Relaxed surfaces of Cs2NiC4N4 (I4/mcm)

Miller indices refer to the conventional cell with roughly a = 12.4 Å, c = 6.2 Å. A slab's termination, or an adsorbate's site, needn't be the most stable one. Unless it was free, the lattice is the bulk crystal's, which may come from another functional.

A (001) slab (32 C, 16 Cs, 32 N and 8 Ni atoms), relaxed in r2SCAN:
88
Lattice="12.4892 0 0 0 12.4892 0 0 0 25.2867" pbc="T T F"
Ni 0 0 8.101
C 10.736 0.549 8.123
C 0.549 1.753 8.123
C 6.794 4.491 8.123
C 4.491 5.696 8.123
Ni 6.245 6.245 8.101
C 7.998 6.794 8.123
C 5.696 7.998 8.123
C 11.94 10.736 8.123
C 1.753 11.94 8.123
N 9.623 0.887 8.206
N 0.887 2.866 8.206
N 7.132 3.379 8.206
N 3.379 5.358 8.206
N 9.111 7.132 8.206
N 5.358 9.111 8.206
N 11.602 9.623 8.206
N 2.866 11.602 8.206
Cs 4.092 2.152 8.33
Cs 10.337 4.092 8.33
Cs 2.152 8.397 8.33
Cs 8.397 10.337 8.33
Ni 0 0 11.151
C 1.727 0.638 11.16
N 2.824 1.034 11.177
C 11.851 1.727 11.16
Cs 8.264 2.019 11.159
N 11.456 2.824 11.177
N 5.211 3.421 11.177
Cs 2.019 4.225 11.159
C 5.607 4.518 11.16
N 9.068 5.211 11.177
C 7.972 5.607 11.16
Ni 6.245 6.245 11.151
C 4.518 6.883 11.16
N 3.421 7.278 11.177
C 6.883 7.972 11.16
Cs 10.47 8.264 11.159
N 7.278 9.068 11.177
N 1.034 9.666 11.177
Cs 4.225 10.47 11.159
C 0.638 10.762 11.16
N 9.666 11.456 11.177
C 10.762 11.851 11.16
Ni 0 0 14.136
C 10.762 0.638 14.127
N 9.666 1.034 14.109
C 0.638 1.727 14.127
Cs 4.225 2.019 14.128
N 1.034 2.824 14.109
N 7.278 3.421 14.109
Cs 10.47 4.225 14.128
C 6.883 4.518 14.127
N 3.421 5.211 14.109
C 4.518 5.607 14.127
Ni 6.245 6.245 14.136
C 7.972 6.883 14.127
N 9.068 7.278 14.109
C 5.607 7.972 14.127
Cs 2.019 8.264 14.128
N 5.211 9.068 14.109
N 11.456 9.666 14.109
Cs 8.264 10.47 14.128
C 11.851 10.762 14.127
N 2.824 11.456 14.109
C 1.727 11.851 14.127
Cs 8.397 2.152 16.957
Cs 2.152 4.092 16.957
Cs 10.337 8.397 16.957
Cs 4.092 10.337 16.957
N 2.866 0.887 17.081
N 11.602 2.866 17.081
N 5.358 3.379 17.081
N 9.111 5.358 17.081
N 3.379 7.132 17.081
N 7.132 9.111 17.081
N 0.887 9.623 17.081
N 9.623 11.602 17.081
Ni 0 0 17.185
C 1.753 0.549 17.164
C 11.94 1.753 17.164
C 5.696 4.491 17.164
C 7.998 5.696 17.164
Ni 6.245 6.245 17.185
C 4.491 6.794 17.164
C 6.794 7.998 17.164
C 0.549 10.736 17.164
C 10.736 11.94 17.164

A (112) slab (32 C, 16 Cs, 32 N and 8 Ni atoms), relaxed in r2SCAN with the first 38 atoms held:
88
Lattice="9.3169 0 0 0 17.6624 0 0 0 27.6366" pbc="T T F"
C 6.793 9.621 11.881
Cs 6.945 13.247 11.932
C 6.793 16.873 11.881
N 7.141 2.714 11.998
N 7.141 6.117 11.998
C 7.623 1.665 12.16
C 7.623 7.167 12.16
Ni 8.371 0 12.411
Ni 8.371 8.831 12.411
C 9.119 10.496 12.663
C 9.119 15.998 12.663
N 0.284 11.545 12.825
N 0.284 14.948 12.825
C 0.632 0.789 12.942
Cs 0.48 4.416 12.89
C 0.632 8.042 12.942
N 1.627 1.297 13.276
N 1.627 7.534 13.276
Cs 3.239 10.335 13.818
Cs 3.239 16.158 13.818
N 4.852 1.297 14.36
N 4.852 7.534 14.36
C 5.847 0.789 14.695
Cs 5.999 4.416 14.746
C 5.847 8.042 14.695
N 6.195 11.545 14.812
N 6.195 14.948 14.812
C 6.676 10.496 14.974
C 6.676 15.998 14.974
Ni 7.425 0 15.225
Ni 7.425 8.831 15.225
C 8.173 1.665 15.477
C 8.173 7.167 15.477
N 8.655 2.714 15.639
N 8.655 6.117 15.639
Cs 8.85 13.247 15.705
C 9.002 9.621 15.756
C 9.002 16.873 15.756
Cs 5.302 16.074 8.43
N 6.727 7.374 8.646
N 6.686 1.272 8.741
C 7.676 7.987 8.931
C 7.738 0.848 9.014
N 8.121 15.046 9.131
C 8.617 16.096 9.232
Cs 7.891 4.474 9.278
C 8.451 10.512 9.298
N 8.03 11.598 9.3
Ni 0.039 0.088 9.475
Ni 9.218 8.847 9.472
C 0.714 7.221 9.742
C 0.815 1.728 9.777
C 1.64 16.927 9.824
N 1.326 2.74 10.045
N 1.228 6.203 9.987
C 1.446 9.681 10.009
N 2.646 16.371 10.021
Cs 1.228 13.191 10.203
N 2.405 10.222 10.394
Cs 4.233 7.561 10.659
Cs 4.154 1.617 11.224
N 5.788 16.385 11.545
N 5.772 10.14 11.67
N 0.706 16.353 15.967
N 0.691 10.108 16.092
Cs 2.325 7.214 16.413
Cs 2.246 1.271 16.978
N 4.073 16.272 17.242
Cs 5.25 13.303 17.433
N 5.251 2.628 17.65
N 5.153 6.091 17.591
N 3.832 10.123 17.615
C 5.032 16.813 17.628
C 4.839 9.566 17.813
C 5.764 1.61 17.894
C 5.664 7.103 17.86
Ni 6.44 8.743 18.161
Ni 6.578 17.647 18.165
N 7.765 14.895 18.336
C 7.344 15.981 18.339
Cs 7.905 4.358 18.359
C 7.179 10.398 18.404
N 7.675 11.447 18.505
C 8.058 7.984 18.623
C 8.119 0.845 18.705
N 9.11 7.56 18.896
N 9.069 1.457 18.991
Cs 1.177 10.419 19.206

A (111) slab (40 C, 20 Cs, 40 N and 10 Ni atoms), relaxed in r2SCAN with the first 40 atoms held:
110
Lattice="13.8289 0 0 -2.5496 13.5918 0 0 0 29.2639" pbc="T T F"
C 1.567 0.863 12.609
C 5.081 5.097 12.609
N 2.562 1.401 12.892
N 4.735 4.02 12.892
Cs 9.42 9.397 13.007
N 9.992 1.498 13.118
C 7.207 6.521 13.097
N 3.46 10.291 13.118
C -1.991 12.102 13.097
C 10.987 1.333 13.703
N 8.201 6.356 13.683
C 3.806 9.343 13.703
N -1.645 11.155 13.683
Cs 6.224 12.049 13.793
N -0.37 3.834 13.908
N 1.803 6.453 13.908
C 13.113 2.757 14.191
C 2.798 6.991 14.191
Ni 12.554 1.058 14.632
Cs 7.499 3.298 14.632
Ni 4.365 7.854 14.632
Cs 1.231 12.409 14.632
C 5.932 8.716 15.072
C 9.446 12.95 15.072
N 6.927 9.255 15.356
N 9.1 11.874 15.356
Cs 2.506 3.659 15.471
C 0.292 0.783 15.561
N 10.375 4.553 15.581
C 4.924 6.364 15.561
N 0.528 9.352 15.581
N 1.287 0.618 16.146
N 5.27 5.417 16.146
C 10.72 3.605 16.167
C 1.523 9.186 16.167
Cs -0.69 6.311 16.257
N 8.718 0.715 16.372
N 3.995 11.688 16.372
C 9.712 1.253 16.655
C 3.649 10.611 16.655
N 6.131 8.315 8.255
N 9.877 12.829 8.255
C 6.442 7.304 8.744
C 10.928 12.71 8.744
Cs 8.847 9.872 8.997
N 2.099 1.705 9.089
N 4.351 4.418 9.089
C 1.765 0.596 9.2
C 5.379 4.951 9.2
Ni 6.993 5.746 9.564
Ni -1.268 12.455 9.564
Cs 10.304 1.087 9.684
Cs 3.921 10.06 9.684
C 8.573 6.538 10.073
C -1.756 10.757 10.073
C 7.581 4.148 10.26
C 0.411 12.172 10.26
N 9.543 7.038 10.484
N 11.761 9.711 10.484
Cs 4.821 1.737 10.573
N 7.955 3.119 10.67
N 1.491 11.994 10.67
N 12.793 2.483 10.821
N 3.009 7.356 10.821
Cs 1.76 4.278 10.99
C 13.224 1.519 11.315
C 4.035 7.11 11.315
N 6.567 9.568 11.484
N 8.725 12.17 11.484
C 6.211 8.489 11.749
C 9.72 12.718 11.749
Ni 0 0.002 12.176
Ni 5.638 6.795 12.176
Cs 10.691 4.6 12.283
Cs 0.54 9.032 12.283
Cs 8.189 6.676 16.981
Cs -1.961 11.108 16.981
Ni 11.279 2.114 17.088
Ni 3.092 8.912 17.088
C 12.838 2.99 17.515
C 2.518 7.218 17.515
N 0.004 3.538 17.78
N 2.163 6.139 17.78
C 11.884 0.597 17.949
C 4.694 8.597 17.949
Cs 6.97 11.43 18.274
N 5.721 8.352 18.443
N 9.765 13.225 18.443
N 7.239 3.714 18.594
N 0.775 12.588 18.594
Cs 6.458 0.379 18.691
N 10.798 5.996 18.78
N -0.813 8.669 18.78
C 8.319 3.535 19.004
C 1.149 11.56 19.004
C 10.485 4.951 19.191
C 0.157 9.169 19.191
Cs 0.975 1.029 19.58
Cs 4.808 5.648 19.58
Ni 9.998 3.253 19.7
Ni 1.736 9.961 19.7
C 9.514 1.52 20.064
C 3.35 10.757 20.064
N 9.18 0.411 20.175
N 4.379 11.289 20.175
Cs -0.117 5.835 20.266
C 11.631 2.998 20.52
C 2.288 8.404 20.52
N 12.681 2.879 21.009
N 2.599 7.393 21.009

A (101) slab (16 C, 8 Cs, 16 N and 4 Ni atoms), relaxed in r2SCAN with the first 16 atoms held:
44
Lattice="9.3169 0 0 0.9461 9.2687 0 0 0 26.8598" pbc="T T F"
N 6.744 1.499 11.659
C 7.739 0.913 11.824
Ni 0 0 12.089
C 2.524 8.355 12.355
N 3.519 7.77 12.519
C 0.748 1.51 12.834
Cs 7.891 4.353 12.973
N 1.23 2.46 13.307
N 6.744 7.441 13.553
Cs 4.185 1.006 13.887
C 7.739 7.823 14.025
N 1.23 5.703 14.34
C 0.748 6.752 14.505
Ni 9.317 8.414 14.771
C 7.623 0.808 15.036
N 7.141 1.857 15.201
N 8.521 9.145 8.312
C 8.668 0.1 8.649
Cs 6.254 2.622 8.684
N 3.283 7.227 8.988
C 2.734 8.253 9.042
Ni 1.005 0.65 9.266
C 0.269 2.308 9.537
C 2.609 1.35 9.82
N 9.097 3.344 9.756
N 3.607 1.85 10.162
Cs 6.122 8.079 10.36
Cs 2.224 4.966 11.062
N 8.969 6.751 11.087
C 9.488 7.735 11.433
C 1.605 9.03 15.427
N 1.69 0.178 15.773
Cs 4.15 6.706 15.798
Cs 0.658 3.144 16.5
N 7.11 5.014 16.698
C 7.709 5.956 17.04
N 6.012 8.973 17.104
C 6.993 8.381 17.322
Ni 8.569 7.481 17.594
C 0.829 6.533 17.818
N 1.794 5.882 17.872
Cs 6.074 2.459 18.176
C 9.283 9.07 18.211
N 8.671 0.866 18.548
